Relaxed structures: Si0.84375Ge0.15625/Si0.59375Ge0.28125Sn0.125 on Si(001)

Each layer is strained to the substrate's lattice, and an alloy is one quasirandom cell.

Bulk Si0.59375Ge0.28125Sn0.125, strained in its (001) plane (9 Ge, 19 Si and 4 Sn atoms), relaxed in r2SCAN+rVV10:
32
Lattice="7.682 0 0 0 7.682 0 0 0 11.5406" pbc="T T T"
Sn 3.846 3.891 0.73
Si 3.85 7.605 0.735
Ge 0.002 3.96 0.906
Si 0.005 7.573 0.88
Si 1.962 7.637 2.179
Si 5.733 7.589 2.167
Si 1.888 3.872 2.317
Si 5.8 3.913 2.302
Si 2.016 1.886 3.532
Ge 5.669 1.887 3.53
Si 1.924 5.787 3.669
Si 5.759 5.783 3.661
Si 3.812 1.897 5.017
Si 3.859 5.795 4.996
Si 7.661 5.78 5.035
Sn 0.029 1.917 5.082
Ge 3.829 3.88 6.401
Si 3.851 7.656 6.388
Si 0.001 3.99 6.539
Si 7.657 7.547 6.511
Si 1.931 4.008 7.842
Ge 1.936 7.526 7.786
Ge 5.742 3.857 7.933
Ge 5.734 7.665 7.875
Sn 1.972 1.926 9.234
Si 5.711 1.891 9.279
Si 1.941 5.772 9.364
Ge 5.737 5.788 9.409
Si 3.8 5.869 10.74
Ge 3.945 1.791 10.821
Ge 0.038 5.793 10.848
Sn 7.588 1.91 10.944

A superlattice of the two layers (19 Ge, 71 Si and 6 Sn atoms), relaxed in r2SCAN:
96
Lattice="7.682 0 0 0 7.682 0 0 0 33.7662" pbc="T T T"
Si 3.808 3.824 0.608
Ge 3.833 0.014 0.652
Si 0.03 3.952 0.717
Si 0.004 7.558 0.81
Ge 5.734 3.852 2.043
Si 1.946 3.853 2.055
Si 1.933 7.664 2.108
Si 5.746 7.664 2.097
Si 1.919 1.928 3.426
Si 5.764 1.904 3.439
Si 1.98 5.749 3.451
Si 5.703 5.772 3.462
Si 0.003 1.922 4.799
Si 3.839 1.919 4.794
Ge 0.002 5.758 4.802
Si 3.839 5.758 4.863
Si 0.002 0.028 6.189
Si 3.839 0.018 6.188
Si 3.842 3.82 6.183
Si 7.681 3.812 6.184
Si 1.921 0.017 7.549
Si 1.92 3.825 7.537
Si 5.762 3.825 7.539
Si 5.762 0.017 7.551
Si 1.921 1.927 8.924
Si 5.761 1.93 8.929
Si 1.92 5.757 8.871
Si 5.762 5.754 8.876
Si 0.003 1.934 10.284
Si 3.839 1.945 10.283
Ge 3.838 5.738 10.28
Ge 0.003 5.752 10.283
Si 7.681 0.031 11.641
Ge 3.843 0.033 11.699
Si 0.022 3.813 11.686
Si 3.819 3.812 11.687
Si 1.865 0.017 13.036
Si 5.819 0.017 13.046
Si 1.919 3.824 13.071
Ge 5.763 3.825 13.082
Si 1.897 1.895 14.442
Si 1.905 5.786 14.381
Si 5.778 5.809 14.415
Si 5.787 1.872 14.474
Si 3.831 5.895 15.686
Si 3.832 1.796 15.764
Si 0.011 1.897 15.864
Ge 0.012 5.784 15.851
Sn 3.831 3.882 17.183
Si 3.83 7.649 17.211
Si 0.014 0.022 17.272
Ge 0.012 3.814 17.294
Si 1.938 7.661 18.632
Si 5.747 7.653 18.593
Si 5.816 3.871 18.717
Si 1.869 3.864 18.76
Si 2.022 1.895 19.995
Ge 5.664 1.897 20.01
Si 5.783 5.786 20.037
Si 1.896 5.791 20.095
Si 3.868 5.795 21.387
Sn 0.035 1.921 21.541
Si 3.808 1.9 21.482
Si 7.648 5.782 21.471
Ge 3.831 3.896 22.836
Si 3.854 7.642 22.818
Si -0.001 3.999 22.985
Si 7.655 7.543 22.956
Ge 1.941 7.52 24.226
Si 1.932 4.016 24.282
Ge 5.731 7.662 24.317
Ge 5.742 3.858 24.377
Sn 1.972 1.928 25.677
Si 5.71 1.89 25.724
Si 1.943 5.772 25.811
Ge 5.738 5.788 25.855
Si 3.802 5.861 27.187
Ge 3.948 1.792 27.273
Ge 0.04 5.795 27.293
Sn 7.586 1.904 27.397
Sn 3.852 3.893 28.734
Si 3.855 7.596 28.72
Ge 7.68 3.965 28.893
Si 0.002 7.564 28.879
Si 1.971 7.63 30.162
Si 5.726 7.569 30.17
Si 1.88 3.871 30.307
Si 5.81 3.933 30.311
Si 2.012 1.878 31.509
Ge 5.672 1.883 31.497
Si 1.932 5.788 31.659
Si 5.758 5.786 31.713
Si 3.817 1.927 32.972
Si 3.829 5.751 33.04
Sn 0.023 1.873 33.054
Si 0.018 5.797 33.06
